Relaxed structures: F-43m GaP(110) on R-3m RbErO2(10-14)

5 cells of GaP(110) on 4 of RbErO2(10-14), with [1-12] along [1-210]; the film is strained by +4.6% and −5.0% in the plane and −0.6% along its normal. The learned potential PET-MAD placed the film on the substrate, for up to three pairs of terminations. DFT then relaxed up to 6 Å on each side of the interface, with the rest of the substrate held and the rest of the film rigid, and the same atoms of each slab alone.

The interface (32 Er, 50 Ga, 64 O, 50 P and 32 Rb atoms), relaxed in r2SCAN+rVV10:
228
Lattice="-6.8495 0 0 -3.4247 -15.1598 0 0 0 51.84" pbc="T T F"
Rb -8.554 -10.92 6.51
Rb -5.13 -10.92 6.51
Rb -5.13 -3.34 6.51
Rb -1.705 -3.34 6.51
O -6.853 -8.572 6.814
O -3.428 -8.572 6.814
O -6.853 -0.992 6.814
O -3.428 -0.992 6.814
Er -8.564 -14.757 7.085
Er -5.139 -14.757 7.085
Er -5.139 -7.177 7.085
Er -1.714 -7.177 7.085
O -6.852 -13.187 7.193
O -3.427 -13.187 7.193
O -6.852 -5.607 7.193
O -3.427 -5.607 7.193
O -8.563 -14.584 9.267
O -5.138 -14.584 9.267
O -5.138 -7.004 9.267
O -1.713 -7.004 9.267
Er -6.85 -13.037 9.475
Er -3.426 -13.037 9.475
Rb -6.847 -9.362 9.474
Rb -3.422 -9.362 9.474
Er -6.85 -5.457 9.475
Er -3.426 -5.457 9.475
Rb -6.847 -1.782 9.474
Rb -3.422 -1.782 9.474
O -8.563 -11.583 9.761
O -5.138 -11.583 9.761
O -5.138 -4.003 9.761
O -1.714 -4.003 9.761
O -6.849 -13.007 11.822
O -3.425 -13.007 11.822
O -6.849 -5.427 11.822
O -3.425 -5.427 11.822
Er -8.562 -11.527 12.076
Er -5.137 -11.527 12.076
Rb -8.562 -7.737 12.076
Rb -5.137 -7.737 12.076
Er -5.137 -3.947 12.076
Er -1.712 -3.947 12.076
Rb -5.137 -0.157 12.076
Rb -1.712 -0.157 12.076
O -6.849 -10.047 12.33
O -3.425 -10.047 12.33
O -6.849 -2.467 12.33
O -3.425 -2.467 12.33
O -8.562 -11.459 14.352
O -5.137 -11.459 14.352
O -5.137 -3.88 14.352
O -1.712 -3.88 14.352
Rb -6.849 -13.769 14.606
Rb -3.425 -13.769 14.606
Er -6.85 -9.979 14.606
Er -3.425 -9.979 14.606
Rb -6.849 -6.189 14.606
Rb -3.425 -6.189 14.606
Er -6.849 -2.4 14.606
Er -3.425 -2.4 14.606
O -8.562 -8.499 14.86
O -5.137 -8.499 14.86
O -5.137 -0.92 14.86
O -1.712 -0.92 14.86
O -6.849 -9.912 16.883
O -3.425 -9.912 16.883
O -6.849 -2.332 16.883
O -3.425 -2.332 16.883
Rb -8.562 -12.222 17.136
Rb -5.137 -12.222 17.136
Er -8.562 -8.432 17.136
Er -5.137 -8.432 17.136
Rb -5.137 -4.642 17.136
Rb -1.712 -4.642 17.136
Er -5.137 -0.852 17.136
Er -1.712 -0.852 17.136
O -6.849 -14.532 17.39
O -3.425 -14.532 17.39
O -6.849 -6.952 17.39
O -3.425 -6.952 17.39
O -8.562 -8.365 19.413
O -5.137 -8.365 19.413
O -5.137 -0.785 19.413
O -1.712 -0.785 19.413
Er -6.849 -14.465 19.667
Er -3.425 -14.465 19.667
Rb -6.849 -10.675 19.667
Rb -3.425 -10.675 19.667
Er -6.849 -6.885 19.667
Er -3.425 -6.885 19.667
Rb -6.849 -3.095 19.667
Rb -3.425 -3.095 19.667
O -8.562 -12.985 19.921
O -5.137 -12.985 19.921
O -5.137 -5.405 19.921
O -1.712 -5.405 19.921
O -6.836 -14.424 21.95
O -3.42 -14.42 21.943
O -6.845 -6.793 21.937
O -3.449 -6.795 21.953
Er -8.543 -12.957 22.198
Er -5.129 -12.947 22.193
Rb -8.534 -9.077 22.2
Rb -5.16 -9.065 22.234
Er -5.156 -5.373 22.193
Er -1.72 -5.37 22.233
Rb -5.133 -1.531 22.182
Rb -1.714 -1.466 22.257
O -6.836 -11.462 22.431
O -3.409 -11.44 22.405
O -3.417 -3.856 22.54
O -6.892 -3.838 22.508
O -8.555 -12.848 24.441
O -5.096 -12.842 24.402
O -1.717 -5.243 24.448
Er -3.407 -11.302 24.544
O -5.206 -5.269 24.487
Er -6.819 -11.323 24.619
O -8.528 -9.959 24.75
Er -3.533 -3.86 24.712
Er -6.814 -3.825 24.679
O -5.153 -2.389 24.695
O -5.112 -9.934 24.853
Rb -3.371 -7.576 24.893
Rb -10.163 -15.003 24.977
Rb -6.824 -15.023 25.001
Rb -6.835 -7.63 25.328
O -1.875 -2.658 25.787
Ga -1.544 -2.315 27.582
P -6.955 -12.15 27.736
P -6.172 -3.056 27.721
P -4.89 -15.139 27.827
P -2.137 -9.09 27.787
P -4.218 -6.087 27.777
Ga -6.902 -14.316 28.449
Ga -8.966 -11.282 28.37
Ga -4.16 -8.264 28.427
Ga -6.232 -5.192 28.396
P -2.836 -3.077 29.606
Ga -5.835 -11.502 29.748
Ga -5.095 -2.464 29.724
Ga -3.804 -14.572 29.798
P -3.612 -12.244 29.838
Ga -7.923 -8.46 29.805
Ga -3.106 -5.368 29.757
P -5.691 -9.196 29.862
P -7.74 -6.156 29.851
P -5.001 -0.133 29.858
Ga -1.736 -2.435 31.631
P -7.007 -12.22 31.701
Ga -9.249 -11.5 31.747
P -2.225 -9.187 31.738
P -4.265 -6.131 31.705
P -6.312 -3.101 31.691
P -1.536 -0.111 31.735
Ga -7.19 -14.541 31.753
Ga -4.456 -8.447 31.757
Ga -6.505 -5.411 31.754
Ga -3.779 -14.533 33.63
P -3.595 -12.222 33.63
Ga -5.833 -11.501 33.63
P -5.649 -9.191 33.63
Ga -7.888 -8.469 33.63
P -7.704 -6.159 33.63
Ga -3.094 -5.437 33.63
P -2.91 -3.127 33.63
Ga -5.148 -2.405 33.63
P -4.965 -0.095 33.63
Ga -7.203 -14.533 35.54
P -7.019 -12.222 35.541
Ga -9.258 -11.501 35.54
P -2.225 -9.191 35.541
Ga -4.463 -8.469 35.54
P -4.28 -6.159 35.541
Ga -6.518 -5.437 35.54
P -6.334 -3.127 35.541
Ga -1.724 -2.405 35.54
P -1.54 -0.095 35.541
Ga -3.779 -14.533 37.451
P -3.595 -12.222 37.451
Ga -5.833 -11.501 37.451
P -5.649 -9.191 37.451
Ga -7.888 -8.469 37.451
P -7.704 -6.159 37.451
Ga -3.094 -5.437 37.451
P -2.91 -3.127 37.451
Ga -5.148 -2.405 37.451
P -4.965 -0.095 37.451
Ga -7.203 -14.533 39.361
P -7.019 -12.222 39.362
Ga -9.258 -11.501 39.361
P -2.225 -9.191 39.362
Ga -4.463 -8.469 39.361
P -4.28 -6.159 39.362
Ga -6.518 -5.437 39.361
P -6.334 -3.127 39.362
Ga -1.724 -2.405 39.361
P -1.54 -0.095 39.362
Ga -3.762 -14.531 41.245
Ga -5.817 -11.499 41.245
Ga -7.872 -8.467 41.245
Ga -3.077 -5.435 41.245
Ga -5.132 -2.403 41.245
P -3.572 -12.214 41.283
P -5.626 -9.182 41.283
P -7.681 -6.15 41.283
P -2.887 -3.118 41.283
P -4.941 -0.086 41.283
P -7.016 -12.235 43.159
P -2.222 -9.203 43.159
P -4.277 -6.171 43.159
P -6.332 -3.139 43.159
P -1.537 -0.107 43.159
Ga -7.197 -14.542 43.251
Ga -9.252 -11.51 43.251
Ga -4.457 -8.479 43.251
Ga -6.512 -5.447 43.251
Ga -1.718 -2.415 43.251
Ga -3.442 -14.341 44.644
Ga -5.497 -11.309 44.644
Ga -7.551 -8.277 44.644
Ga -2.757 -5.245 44.644
Ga -4.812 -2.213 44.644
P -3.47 -12.156 45.27
P -5.524 -9.124 45.27
P -7.579 -6.092 45.27
P -2.785 -3.06 45.27
P -4.839 -0.028 45.27

The strained slab of F-43m GaP(110) alone (50 Ga and 50 P atoms), relaxed in r2SCAN+rVV10:
100
Lattice="-6.8495 0 0 -3.4247 -15.1598 0 0 0 30.72" pbc="T T F"
P -6.905 -12.133 6.586
P -2.111 -9.101 6.586
P -4.167 -6.069 6.585
P -6.221 -3.037 6.585
P -1.425 -0.005 6.586
Ga -6.877 -14.318 7.212
Ga -8.931 -11.286 7.212
Ga -4.137 -8.254 7.211
Ga -6.193 -5.221 7.211
Ga -1.397 -2.19 7.212
Ga -3.782 -14.519 8.606
Ga -5.837 -11.487 8.606
Ga -7.892 -8.456 8.607
Ga -3.097 -5.425 8.606
Ga -5.152 -2.392 8.606
P -3.602 -12.21 8.698
P -5.656 -9.178 8.697
P -7.71 -6.148 8.697
P -2.916 -3.116 8.698
P -4.972 -0.083 8.697
Ga -7.197 -14.508 10.612
P -7.008 -12.191 10.574
Ga -9.252 -11.476 10.613
P -2.213 -9.16 10.574
Ga -4.457 -8.444 10.613
P -4.268 -6.128 10.574
Ga -6.511 -5.413 10.612
P -6.322 -3.097 10.573
Ga -1.716 -2.381 10.613
P -1.528 -0.064 10.574
Ga -3.789 -14.51 12.495
P -3.605 -12.2 12.496
Ga -5.844 -11.478 12.495
P -5.66 -9.168 12.496
Ga -7.899 -8.447 12.495
P -7.715 -6.136 12.496
Ga -3.104 -5.415 12.495
P -2.92 -3.104 12.496
Ga -5.159 -2.383 12.495
P -4.975 -0.072 12.496
Ga -7.214 -14.51 14.405
P -7.03 -12.2 14.406
Ga -9.269 -11.478 14.405
P -2.235 -9.168 14.406
Ga -4.474 -8.447 14.405
P -4.29 -6.136 14.406
Ga -6.529 -5.415 14.405
P -6.345 -3.104 14.406
Ga -1.734 -2.383 14.405
P -1.55 -0.072 14.406
Ga -3.789 -14.51 16.316
P -3.605 -12.2 16.317
Ga -5.844 -11.478 16.316
P -5.66 -9.168 16.317
Ga -7.899 -8.447 16.316
P -7.715 -6.136 16.317
Ga -3.104 -5.415 16.316
P -2.92 -3.104 16.317
Ga -5.159 -2.383 16.316
P -4.975 -0.072 16.317
Ga -7.214 -14.51 18.226
P -7.03 -12.2 18.227
Ga -9.269 -11.478 18.226
P -2.235 -9.168 18.227
Ga -4.474 -8.447 18.226
P -4.29 -6.136 18.227
Ga -6.529 -5.415 18.226
P -6.345 -3.104 18.227
Ga -1.734 -2.383 18.226
P -1.55 -0.072 18.227
Ga -3.773 -14.508 20.11
P -3.582 -12.191 20.148
Ga -5.827 -11.476 20.11
P -5.637 -9.159 20.148
Ga -7.882 -8.444 20.11
P -7.692 -6.127 20.148
Ga -3.088 -5.412 20.11
P -2.897 -3.095 20.148
Ga -5.143 -2.38 20.11
P -4.952 -0.063 20.148
P -7.027 -12.212 22.024
P -2.232 -9.18 22.024
P -4.287 -6.148 22.024
P -6.342 -3.116 22.024
P -1.547 -0.084 22.024
Ga -7.208 -14.52 22.116
Ga -9.263 -11.488 22.116
Ga -4.468 -8.456 22.116
Ga -6.523 -5.424 22.116
Ga -1.728 -2.392 22.116
Ga -3.452 -14.318 23.509
Ga -5.507 -11.286 23.509
Ga -7.562 -8.254 23.509
Ga -2.767 -5.222 23.509
Ga -4.822 -2.19 23.509
P -3.48 -12.133 24.135
P -5.535 -9.101 24.135
P -7.59 -6.07 24.135
P -2.795 -3.038 24.135
P -4.85 -0.006 24.135
